Relaxed structures from a DFT study of P on Ga's site at the As core of the 90° Shockley partial in GaAs (F-43m)

They can include metastable forms and reference structures, such as a clean host or a free molecule. Learned potentials proposed many of the starting structures, and made any amorphous part.

The defect in the perfect supercell (As288Ga287P, charge +1, net moment 1 μB), relaxed in r2SCAN:
576
Lattice="20.8284 -19.6372 0 20.8284 19.6372 0 0 0 16.0337" pbc="T T T"
As 20.83 -17.18 0
Ga 23.145 -16.362 -0.001
As 16.199 -13.91 -0.001
As 23.143 -13.908 -0.001
Ga 18.514 -13.091 -0.001
Ga 25.457 -13.091 0
As 11.571 -10.637 -0.001
As 18.514 -10.637 -0.001
As 25.457 -10.635 -0.001
Ga 13.885 -9.819 -0.001
Ga 20.827 -9.818 -0.001
Ga 27.77 -9.819 0.003
As 13.885 -7.365 -0.001
As 20.827 -7.363 -0.001
Ga 9.257 -6.546 0
Ga 16.199 -6.546 -0.001
Ga 23.14 -6.543 0
Ga 30.079 -6.524 0.031
As 9.257 -4.092 0
As 16.198 -4.092 0
As 23.138 -4.089 0
As 30.07 -4.08 0.003
As 37.037 -4.081 0.009
Ga 4.632 -3.272 0
Ga 11.571 -3.275 0
Ga 18.511 -3.272 0
Ga 25.448 -3.267 0.001
Ga 32.378 -3.277 0.032
As 4.629 -0.817 0
As 11.57 -0.82 0
As 18.511 -0.817 0
As 25.452 -0.815 0
As 39.345 -0.813 0.001
Ga 0.005 0.005 0
Ga 6.944 -0.001 0
Ga 13.884 -0.003 0
Ga 20.824 0.001 0
Ga 27.763 0.006 0.001
Ga 34.715 0.002 0.003
As 6.942 2.454 0
As 13.884 2.453 0
As 20.826 2.456 0
As 27.768 2.458 0
As 34.713 2.454 -0.001
Ga 9.256 3.268 0
Ga 16.198 3.269 0
Ga 23.139 3.275 0
Ga 30.083 3.274 0
Ga 37.029 3.274 0
As 9.254 5.725 0.001
As 16.2 5.726 0.001
As 23.141 5.729 0
As 30.084 5.727 -0.001
Ga 11.569 6.53 0.001
Ga 18.515 6.543 0
Ga 25.455 6.548 0
Ga 32.399 6.546 -0.001
As 11.565 8.992 0.008
As 18.517 8.999 0.001
As 25.456 9.002 0
Ga 20.832 9.819 0
Ga 27.771 9.819 0
As 13.892 12.273 0.016
As 20.831 12.274 0.001
As 27.771 12.273 0
Ga 23.147 13.094 0
As 23.145 15.548 0
Ga 18.53 16.374 0.001
Ga 19.673 -16.361 2.004
As 19.672 -13.908 2.004
As 26.612 -13.91 2.004
Ga 15.043 -13.091 2.004
Ga 21.986 -13.09 2.004
As 15.042 -10.637 2.003
As 21.985 -10.635 2.003
As 28.923 -10.639 2.006
Ga 10.414 -9.819 2.004
Ga 17.356 -9.818 2.004
Ga 24.298 -9.817 2.004
As 10.414 -7.365 2.004
As 17.356 -7.364 2.003
As 24.3 -7.362 2.002
As 31.234 -7.368 2.015
Ga 12.728 -6.547 2.004
Ga 19.669 -6.545 2.004
Ga 26.612 -6.541 2.005
Ga 33.529 -6.525 2.025
As 5.786 -4.091 2.004
As 12.728 -4.092 2.004
As 19.668 -4.09 2.004
As 26.607 -4.088 2.004
As 33.56 -4.081 2.016
Ga 8.101 -3.274 2.004
Ga 15.041 -3.274 2.004
Ga 21.98 -3.27 2.004
Ga 28.914 -3.263 2.015
Ga 35.876 -3.261 2.013
As 1.158 -0.816 2.004
As 8.1 -0.819 2.004
As 15.041 -0.819 2.004
As 21.982 -0.816 2.004
As 28.924 -0.812 2.004
As 35.873 -0.812 2.006
Ga 3.474 0.001 2.004
Ga 10.414 -0.002 2.004
Ga 17.354 0 2.004
Ga 24.294 0.004 2.005
Ga 31.239 -0.001 2.004
Ga 38.19 0.006 2.006
As 3.471 2.455 2.004
As 10.413 2.454 2.004
As 17.355 2.455 2.005
As 24.297 2.457 2.004
As 31.242 2.453 2.001
As 38.186 2.458 2.004
Ga 5.785 3.272 2.004
Ga 12.727 3.268 2.004
Ga 19.669 3.273 2.004
Ga 26.61 3.276 2.004
Ga 33.556 3.274 2.004
As 12.727 5.725 2.006
As 19.67 5.729 2.005
As 26.612 5.73 2.004
As 33.556 5.727 2.003
Ga 8.097 6.541 2.006
Ga 15.039 6.546 2.001
Ga 21.985 6.547 2.004
Ga 28.927 6.546 2.004
As 15.04 9.01 2.002
As 21.985 9.002 2.005
As 28.928 9 2.004
Ga 10.405 9.811 2.013
Ga 17.358 9.818 2.002
Ga 24.3 9.82 2.004
As 17.349 12.274 2.003
As 24.3 12.274 2.005
Ga 19.672 13.096 2.002
Ga 26.615 13.092 2.004
As 19.674 15.549 2.006
Ga 21.991 16.367 2.004
As 20.829 -17.18 4.008
Ga 23.144 -16.363 4.008
As 16.2 -13.908 4.008
As 23.142 -13.909 4.008
Ga 18.515 -13.09 4.008
Ga 25.455 -13.092 4.008
As 11.571 -10.637 4.008
As 18.514 -10.636 4.008
As 25.454 -10.637 4.008
Ga 13.885 -9.819 4.008
Ga 20.828 -9.817 4.008
Ga 27.765 -9.819 4.011
As 13.885 -7.365 4.008
As 20.828 -7.363 4.007
As 27.766 -7.363 4.009
Ga 9.257 -6.546 4.008
Ga 16.199 -6.546 4.008
Ga 23.14 -6.543 4.007
Ga 30.073 -6.539 4.018
As 9.257 -4.092 4.008
As 16.198 -4.091 4.008
As 23.138 -4.089 4.008
As 30.08 -4.087 4.01
As 37.031 -4.087 4.011
Ga 4.631 -3.272 4.008
Ga 11.571 -3.274 4.008
Ga 18.511 -3.272 4.008
Ga 25.449 -3.268 4.009
Ga 32.39 -3.262 4.019
As 4.629 -0.818 4.008
As 11.57 -0.819 4.008
As 18.511 -0.817 4.008
As 25.453 -0.815 4.008
As 32.398 -0.812 4.01
As 39.344 -0.814 4.009
Ga 0.003 0.004 4.008
Ga 6.943 -0.001 4.008
Ga 13.884 -0.002 4.008
Ga 20.824 0.002 4.008
Ga 27.765 0.006 4.009
Ga 34.713 0.007 4.011
As 6.942 2.454 4.008
As 13.884 2.454 4.008
As 20.826 2.457 4.009
As 27.768 2.458 4.008
As 34.714 2.458 4.008
Ga 9.255 3.269 4.008
Ga 16.197 3.274 4.007
Ga 23.139 3.275 4.008
Ga 30.083 3.274 4.007
Ga 37.029 3.276 4.008
As 9.255 5.725 4.009
As 16.197 5.732 4.007
As 23.14 5.73 4.009
As 30.085 5.727 4.007
Ga 11.567 6.54 4.009
Ga 18.512 6.547 4.008
Ga 25.455 6.548 4.008
Ga 32.399 6.546 4.008
As 11.568 8.998 4.011
As 18.511 9.003 4.008
As 25.456 9.002 4.008
Ga 13.879 9.818 4.009
Ga 20.828 9.821 4.008
Ga 27.771 9.819 4.008
As 13.886 12.274 4.005
As 20.825 12.275 4.008
As 27.77 12.273 4.009
Ga 16.199 13.098 4.01
Ga 23.142 13.094 4.008
As 23.144 15.547 4.009
Ga 18.519 16.371 4.009
Ga 19.673 -16.362 6.012
As 19.671 -13.908 6.012
As 26.612 -13.91 6.012
Ga 15.043 -13.09 6.012
Ga 21.985 -13.09 6.012
As 15.043 -10.636 6.012
As 21.984 -10.636 6.012
As 28.924 -10.638 6.012
Ga 10.414 -9.819 6.012
Ga 17.357 -9.818 6.012
Ga 24.296 -9.818 6.012
Ga 31.235 -9.82 6.012
As 10.414 -7.365 6.012
As 17.357 -7.364 6.012
As 24.296 -7.363 6.012
As 31.239 -7.364 6.012
Ga 12.728 -6.547 6.012
Ga 19.67 -6.545 6.012
Ga 26.606 -6.542 6.012
Ga 33.549 -6.54 6.012
As 5.786 -4.091 6.012
As 12.728 -4.092 6.012
As 19.669 -4.09 6.012
As 26.608 -4.088 6.012
As 33.557 -4.087 6.012
Ga 8.101 -3.274 6.012
Ga 15.041 -3.274 6.012
Ga 21.981 -3.271 6.012
Ga 28.918 -3.265 6.012
Ga 35.871 -3.264 6.012
As 1.158 -0.816 6.012
As 8.1 -0.819 6.012
As 15.041 -0.819 6.012
As 21.982 -0.816 6.012
As 28.924 -0.813 6.012
As 35.872 -0.813 6.012
Ga 3.473 0.001 6.012
Ga 10.414 -0.003 6.012
Ga 17.354 0.002 6.012
Ga 24.295 0.004 6.012
Ga 31.237 0.008 6.012
Ga 38.188 0.005 6.012
As 3.471 2.455 6.012
As 10.413 2.453 6.012
As 17.354 2.458 6.012
As 24.297 2.457 6.012
As 31.241 2.458 6.012
As 38.186 2.458 6.012
Ga 5.785 3.272 6.012
Ga 12.726 3.27 6.012
Ga 19.668 3.275 6.012
Ga 26.61 3.277 6.012
Ga 33.556 3.277 6.012
As 12.726 5.726 6.012
As 19.668 5.73 6.012
As 26.612 5.73 6.012
As 33.557 5.729 6.012
Ga 8.096 6.543 6.012
Ga 15.039 6.545 6.012
Ga 21.983 6.548 6.012
Ga 28.928 6.545 6.012
As 15.04 9.003 6.012
As 21.983 9.003 6.012
As 28.928 9 6.012
Ga 17.355 9.821 6.012
Ga 24.299 9.82 6.012
As 17.354 12.276 6.012
As 24.297 12.274 6.012
Ga 19.671 13.095 6.012
Ga 26.613 13.092 6.012
As 19.673 15.549 6.012
Ga 21.989 16.367 6.012
As 20.829 -17.18 8.016
Ga 23.144 -16.363 8.016
As 16.2 -13.908 8.017
As 23.142 -13.909 8.016
Ga 18.515 -13.09 8.017
Ga 25.455 -13.092 8.016
As 11.571 -10.637 8.017
As 18.514 -10.636 8.017
As 25.454 -10.637 8.016
Ga 13.886 -9.819 8.017
Ga 20.827 -9.817 8.017
Ga 27.765 -9.819 8.014
As 13.885 -7.365 8.017
As 20.828 -7.363 8.017
As 27.766 -7.363 8.015
Ga 9.257 -6.546 8.016
Ga 16.199 -6.546 8.016
Ga 23.14 -6.543 8.017
Ga 30.073 -6.539 8.006
As 9.257 -4.092 8.016
As 16.198 -4.091 8.016
As 23.138 -4.089 8.017
As 30.08 -4.087 8.014
As 37.031 -4.087 8.013
Ga 4.631 -3.272 8.016
Ga 11.571 -3.274 8.016
Ga 18.511 -3.272 8.016
Ga 25.449 -3.268 8.015
Ga 32.39 -3.262 8.006
As 4.629 -0.818 8.016
As 11.571 -0.819 8.016
As 18.512 -0.817 8.016
As 25.453 -0.815 8.016
As 32.398 -0.812 8.015
As 39.344 -0.814 8.016
Ga 0.003 0.004 8.016
Ga 6.943 -0.001 8.016
Ga 13.884 -0.002 8.016
Ga 20.825 0.002 8.016
Ga 27.765 0.006 8.015
Ga 34.713 0.007 8.014
As 6.942 2.454 8.016
As 13.884 2.454 8.016
As 20.826 2.457 8.016
As 27.768 2.458 8.017
As 34.714 2.458 8.016
Ga 9.255 3.269 8.016
Ga 16.197 3.274 8.017
Ga 23.139 3.275 8.016
Ga 30.083 3.274 8.018
Ga 37.029 3.276 8.016
As 9.254 5.726 8.016
As 16.196 5.732 8.018
As 23.14 5.73 8.016
As 30.085 5.727 8.017
Ga 11.567 6.54 8.015
Ga 18.512 6.547 8.017
Ga 25.455 6.548 8.016
Ga 32.399 6.546 8.017
As 11.568 8.998 8.013
As 18.511 9.003 8.017
As 25.456 9.002 8.016
Ga 13.879 9.818 8.015
Ga 20.827 9.821 8.017
Ga 27.771 9.819 8.016
As 13.886 12.274 8.02
As 20.824 12.275 8.017
As 27.771 12.273 8.016
Ga 16.199 13.098 8.015
Ga 23.142 13.094 8.017
As 23.144 15.547 8.016
Ga 18.519 16.371 8.015
Ga 19.673 -16.361 10.02
As 19.672 -13.908 10.021
As 26.612 -13.91 10.02
Ga 15.043 -13.091 10.021
Ga 21.986 -13.09 10.021
As 15.043 -10.637 10.021
As 21.985 -10.635 10.021
As 28.923 -10.639 10.018
Ga 10.414 -9.819 10.021
Ga 17.356 -9.818 10.021
Ga 24.298 -9.817 10.02
As 10.414 -7.365 10.021
As 17.356 -7.364 10.021
As 24.3 -7.362 10.022
As 31.234 -7.368 10.009
Ga 12.728 -6.547 10.021
Ga 19.669 -6.545 10.021
Ga 26.612 -6.541 10.019
Ga 33.529 -6.525 9.999
As 5.786 -4.091 10.02
As 12.728 -4.092 10.021
As 19.668 -4.09 10.021
As 26.607 -4.088 10.02
As 33.559 -4.081 10.008
Ga 8.101 -3.274 10.021
Ga 15.041 -3.274 10.021
Ga 21.981 -3.27 10.02
Ga 28.914 -3.262 10.009
Ga 35.876 -3.261 10.011
As 1.158 -0.816 10.02
As 8.1 -0.819 10.021
As 15.041 -0.819 10.02
As 21.982 -0.816 10.02
As 28.923 -0.812 10.02
As 35.873 -0.812 10.018
Ga 3.474 0.001 10.021
Ga 10.414 -0.002 10.021
Ga 17.354 0 10.02
Ga 24.294 0.004 10.02
Ga 31.239 -0.001 10.02
Ga 38.19 0.006 10.019
As 3.471 2.455 10.021
As 10.413 2.454 10.021
As 17.355 2.455 10.02
As 24.297 2.457 10.02
As 31.242 2.453 10.023
As 38.186 2.458 10.02
Ga 5.785 3.272 10.02
Ga 12.727 3.268 10.02
Ga 19.669 3.273 10.02
Ga 26.61 3.276 10.02
Ga 33.556 3.274 10.021
As 12.727 5.725 10.019
As 19.67 5.729 10.02
As 26.612 5.73 10.021
As 33.556 5.727 10.021
Ga 8.097 6.541 10.019
Ga 15.039 6.546 10.023
Ga 21.985 6.547 10.02
Ga 28.927 6.546 10.021
As 15.039 9.011 10.023
As 21.985 9.002 10.02
As 28.928 9 10.021
Ga 10.405 9.812 10.011
Ga 17.358 9.819 10.023
Ga 24.3 9.82 10.02
As 17.349 12.274 10.022
As 24.3 12.274 10.02
Ga 19.672 13.096 10.023
Ga 26.615 13.092 10.02
As 19.674 15.549 10.018
Ga 21.991 16.367 10.02
As 20.829 -17.18 12.025
Ga 23.145 -16.362 12.025
As 16.199 -13.91 12.025
As 23.143 -13.908 12.025
Ga 18.514 -13.091 12.025
Ga 25.457 -13.091 12.025
As 11.571 -10.637 12.025
As 18.514 -10.637 12.025
As 25.457 -10.635 12.025
Ga 13.885 -9.819 12.025
Ga 20.827 -9.818 12.025
Ga 27.77 -9.819 12.022
As 13.885 -7.365 12.025
As 20.828 -7.363 12.025
As 27.774 -7.364 12.03
Ga 9.257 -6.546 12.025
Ga 16.199 -6.546 12.025
Ga 23.14 -6.543 12.025
Ga 30.078 -6.524 11.993
As 9.257 -4.092 12.025
As 16.198 -4.092 12.025
As 23.138 -4.089 12.025
As 30.069 -4.08 12.022
As 37.037 -4.081 12.015
Ga 4.632 -3.272 12.025
Ga 11.571 -3.275 12.025
Ga 18.511 -3.272 12.025
Ga 25.449 -3.267 12.023
Ga 32.377 -3.277 11.992
As 4.629 -0.817 12.025
As 11.57 -0.82 12.025
As 18.511 -0.817 12.025
As 25.452 -0.815 12.025
As 32.402 -0.824 12.031
As 39.345 -0.813 12.024
Ga 0.005 0.005 12.025
Ga 6.944 -0.001 12.025
Ga 13.884 -0.003 12.025
Ga 20.824 0.001 12.024
Ga 27.763 0.006 12.023
Ga 34.715 0.002 12.022
As 6.942 2.454 12.025
As 13.884 2.453 12.024
As 20.826 2.456 12.024
As 27.768 2.458 12.025
As 34.713 2.454 12.025
Ga 9.256 3.268 12.025
Ga 16.198 3.269 12.024
Ga 23.139 3.275 12.025
Ga 30.083 3.274 12.025
Ga 37.029 3.274 12.025
As 9.254 5.725 12.024
As 16.2 5.726 12.023
As 23.141 5.729 12.024
As 30.084 5.727 12.025
Ga 11.569 6.53 12.023
Ga 18.515 6.543 12.025
Ga 25.455 6.548 12.025
Ga 32.399 6.546 12.025
As 11.565 8.992 12.016
As 18.517 8.999 12.023
As 25.456 9.002 12.025
Ga 13.876 9.79 12.039
Ga 20.832 9.819 12.025
Ga 27.771 9.819 12.025
As 13.891 12.274 12.009
As 20.831 12.274 12.023
As 27.771 12.273 12.025
Ga 16.228 13.112 12.037
Ga 23.147 13.094 12.024
As 23.145 15.548 12.024
Ga 18.53 16.374 12.023
Ga 19.672 -16.364 14.029
As 19.671 -13.91 14.029
As 26.616 -13.905 14.029
Ga 15.042 -13.091 14.029
Ga 21.985 -13.091 14.029
As 15.042 -10.637 14.029
As 21.985 -10.636 14.029
As 28.931 -10.626 14.029
Ga 10.414 -9.819 14.029
Ga 17.356 -9.818 14.029
Ga 24.298 -9.817 14.029
As 10.414 -7.365 14.029
As 17.356 -7.364 14.029
As 24.299 -7.362 14.029
As 31.228 -7.362 14.028
Ga 12.728 -6.547 14.029
Ga 19.669 -6.545 14.029
Ga 26.609 -6.54 14.029
P 33.554 -6.544 14.029
As 5.786 -4.091 14.029
As 12.728 -4.092 14.029
As 19.668 -4.09 14.029
As 26.606 -4.087 14.029
As 33.554 -4.084 14.028
Ga 8.101 -3.274 14.029
Ga 15.041 -3.274 14.029
Ga 21.981 -3.27 14.029
Ga 28.912 -3.261 14.029
Ga 35.908 -3.278 14.029
As 1.16 -0.815 14.029
As 8.1 -0.819 14.029
As 15.041 -0.819 14.029
As 21.982 -0.816 14.029
As 28.922 -0.812 14.029
As 35.863 -0.824 14.029
Ga 3.475 0.003 14.029
Ga 10.414 -0.003 14.029
Ga 17.355 -0.001 14.029
Ga 24.294 0.004 14.029
Ga 31.236 0.002 14.029
Ga 38.187 -0.002 14.029
As 3.473 2.458 14.029
As 10.413 2.453 14.029
As 17.355 2.455 14.029
As 24.296 2.457 14.029
As 31.241 2.454 14.029
As 38.183 2.452 14.029
Ga 5.788 3.274 14.029
Ga 12.727 3.265 14.029
Ga 19.669 3.272 14.029
Ga 26.61 3.276 14.029
Ga 33.556 3.274 14.029
As 12.727 5.723 14.029
As 19.671 5.728 14.029
As 26.612 5.729 14.029
As 33.556 5.727 14.029
Ga 8.103 6.546 14.029
Ga 15.043 6.531 14.029
Ga 21.985 6.546 14.029
Ga 28.927 6.546 14.029
As 15.051 8.993 14.029
As 21.986 9.001 14.029
As 28.928 9 14.029
Ga 10.429 9.79 14.029
Ga 17.367 9.812 14.029
Ga 24.301 9.82 14.029
As 17.369 12.27 14.029
As 24.3 12.274 14.029
Ga 19.687 13.097 14.029
Ga 26.616 13.092 14.029
As 19.677 15.55 14.029
Ga 21.994 16.369 14.029
As 27.774 -7.364 16.028
As 32.402 -0.824 16.027
Ga 13.876 9.789 16.02
Ga 16.229 13.112 16.022
